Relaxed point defects in TiSO5 (Pnma)

Each is one defect in a periodic cell, named by the atoms that it adds and removes. Nearby atoms may have rearranged, and its site needn't be the most stable one. Unless it was free, the lattice is the bulk crystal's, which may come from another functional.

One interstitial S atom (O80S17Ti16, charge +4), loosely relaxed in r2SCAN:
113
Lattice="0 10.5077 6.5853 0 10.5077 -6.5853 -11.1149 0 6.5853" pbc="T T T"
O -0.999 11.777 -4.386
O -3.159 11.953 -3.425
S -1.719 11.774 -3.101
O -1.57 10.473 -2.46
O -1.297 12.882 -2.261
O -1.53 7.588 -2.123
O -4.624 9.388 -1.069
O -4.513 14.503 -1.149
Ti -0.582 14.556 -1.072
Ti -0.615 4.011 -1.037
Ti -0.651 9.252 -1.036
O -6.817 12.915 -1.008
O -7.188 10.527 -0.803
O -2.449 4.132 -0.154
S -7.304 11.845 -0.154
O -2.451 9.256 -0.082
O -0.09 10.673 -0.149
O -0.155 15.942 -0.08
S -3.795 14.072 0.017
O -2.405 14.409 -0.012
S -3.872 9.052 0.139
O -0.015 2.802 0.172
S -3.85 3.918 0.162
O -8.7 12.074 0.199
O -4.092 12.737 0.464
O -4.156 7.695 0.578
O -4.003 18.452 0.806
O -4.358 4.962 1.028
Ti -10.519 11.891 1.043
O -6.522 11.791 1.108
O -6.637 6.572 1.156
O -4.293 9.999 1.219
O -4.326 15.033 1.255
S -5.778 14.612 1.995
Ti -4.883 6.624 2.249
O -9.734 10.251 2.231
Ti -4.859 11.524 2.171
O -0.941 11.939 2.219
Ti -4.827 17.482 2.207
Ti -4.87 1.451 2.274
O -0.844 6.418 2.284
O -0.986 17.289 2.263
O -9.498 7.845 2.421
O -9.699 13.082 2.614
O -5.441 13.439 2.913
O -3.102 6.696 2.984
O -3.172 11.898 3.012
O -5.494 2.86 3.136
O -5.474 8.124 3.076
S -9.392 9.14 3.095
S -9.368 14.406 3.106
O -5.692 15.713 3.058
O -3.195 17.047 3.095
O -5.499 18.58 3.287
O -5.633 0.223 3.429
O -7.993 4.079 3.421
O -5.604 5.488 3.453
S -1.712 6.501 3.474
O -7.984 9.297 3.542
O -5.648 10.759 3.505
S -1.745 11.8 3.451
S -1.75 17.039 3.5
O -7.93 14.35 3.581
O -1.546 10.477 4.029
O -1.464 15.711 4.017
O -1.677 5.22 4.182
Ti -6.284 4.051 4.26
O -1.35 7.624 4.315
O -10.229 9.129 4.311
Ti -6.212 9.172 4.317
O -10.151 14.73 4.314
O -10.163 3.835 4.354
O -1.478 12.878 4.376
Ti -6.295 19.944 4.38
Ti -6.372 14.404 4.736
O -6.786 7.581 5.445
O -4.522 9.215 5.436
O -4.605 14.485 5.428
Ti -0.596 9.301 5.491
O -6.79 12.819 5.571
O -6.925 18.191 5.61
O -7.03 5.203 5.824
O -6.963 15.786 5.751
O -6.937 10.433 5.892
O -11.096 5.416 6.415
S -7.224 6.546 6.374
O -2.375 9.386 6.451
S -7.273 11.699 6.495
S -7.327 17.108 6.464
O -8.705 11.868 6.622
O -10.997 13.312 6.64
O -8.761 17.039 6.649
O -8.625 6.751 6.711
O -11.08 8.043 6.743
S -3.801 9.27 6.708
O -11.055 18.575 6.675
O -4.063 13.091 7.299
Ti -10.45 6.641 7.605
O -6.408 6.638 7.616
O -4.274 10.332 7.57
Ti -10.508 11.898 7.594
Ti -10.547 17.192 7.638
O -6.608 11.901 7.77
O -9.474 4.942 8.701
O -9.752 10.219 8.722
O -9.867 15.499 8.844
O -9.535 13.096 8.994
O -9.58 7.824 9.084
S -9.39 9.158 9.64
S -9.431 14.389 9.662
O -7.953 9.294 9.989
O -10.141 9.279 10.903
O -11.114 10.695 12.988

One interstitial S atom (O80S17Ti16, charge +3, atomic moments summing to 0.9 μB), loosely relaxed in r2SCAN:
113
Lattice="0 10.5077 6.5853 0 10.5077 -6.5853 -11.1149 0 6.5853" pbc="T T T"
O -1.029 11.758 -4.393
O -3.18 11.934 -3.408
S -1.74 11.764 -3.1
O -1.581 10.46 -2.462
O -1.306 12.868 -2.261
O -1.513 7.588 -2.131
O -4.502 14.492 -1.171
O -4.613 9.398 -1.071
Ti -0.573 14.559 -1.091
Ti -0.633 4.017 -1.028
Ti -0.652 9.255 -1.027
O -6.823 12.924 -1.004
O -7.194 10.542 -0.805
O -2.381 4.129 -0.051
O -2.446 9.253 -0.075
O -0.106 10.683 -0.146
S -7.31 11.855 -0.149
O -0.142 15.953 -0.102
S -3.78 14.07 -0.001
O -2.389 14.404 -0.033
S -3.869 9.056 0.139
O -0.004 2.808 0.169
S -3.808 3.927 0.205
O -8.705 12.078 0.206
O -4.074 12.735 0.449
O -4.156 7.703 0.582
O -4.023 2.593 0.783
O -3.986 18.448 0.808
O -4.306 4.964 1.1
O -6.523 11.788 1.108
Ti -10.532 11.903 1.058
O -6.628 6.622 1.166
O -4.288 10.005 1.214
O -4.313 15.017 1.225
S -5.77 14.603 1.999
Ti -4.91 6.616 2.237
O -9.745 10.241 2.223
Ti -4.86 11.537 2.178
O -0.927 11.956 2.216
Ti -4.835 17.462 2.207
Ti -4.895 1.455 2.261
O -0.872 6.435 2.269
O -0.979 17.266 2.258
O -9.516 7.838 2.453
O -9.771 13.079 2.593
O -5.38 13.438 2.877
O -3.118 6.72 3
O -3.155 11.879 3.012
O -5.653 15.712 3.023
O -5.523 2.861 3.13
O -5.469 8.133 3.078
S -9.399 9.143 3.102
S -9.396 14.405 3.07
O -3.186 17.056 3.092
O -5.501 18.568 3.291
O -5.638 0.218 3.437
O -8.002 4.09 3.431
S -1.727 11.8 3.446
O -5.624 5.498 3.467
S -1.728 6.514 3.47
O -7.987 9.303 3.535
O -5.645 10.761 3.509
O -7.979 14.359 3.481
S -1.743 17.036 3.496
O -1.516 10.474 4.014
O -1.477 15.708 4.025
O -1.688 5.228 4.172
O -10.175 3.831 4.348
Ti -6.282 4.053 4.27
O -1.345 7.627 4.317
O -10.225 9.154 4.325
Ti -6.213 9.166 4.32
O -10.187 14.724 4.288
O -1.473 12.87 4.384
Ti -6.299 19.94 4.389
Ti -6.361 14.389 4.746
O -6.797 7.558 5.411
O -4.517 9.201 5.436
Ti -0.592 9.305 5.497
O -6.803 12.674 5.517
O -4.509 14.498 5.484
O -6.979 15.91 5.725
O -6.938 18.299 5.658
O -7.04 5.198 5.839
O -6.954 10.32 5.934
O -11.094 5.438 6.386
S -7.234 6.549 6.368
O -2.371 9.393 6.446
O 0 10.705 6.398
S -7.262 11.631 6.474
S -7.319 17.16 6.46
O -8.699 11.787 6.646
O -10.968 13.319 6.63
O -8.633 6.763 6.706
S -3.795 9.266 6.706
O -8.76 17.126 6.683
O -11.066 18.589 6.694
O -11.077 8.051 6.751
Ti -10.458 6.631 7.609
O -6.411 6.671 7.601
O -4.27 10.318 7.577
Ti -10.483 11.904 7.579
Ti -10.528 17.192 7.624
O -6.589 11.855 7.754
O -9.58 4.935 8.661
O -9.779 10.209 8.739
O -9.873 15.489 8.832
O -9.518 13.092 8.997
O -9.584 7.815 9.092
S -9.394 9.15 9.647
S -9.435 14.389 9.663
O -7.956 9.293 9.978
O -10.127 9.256 10.922
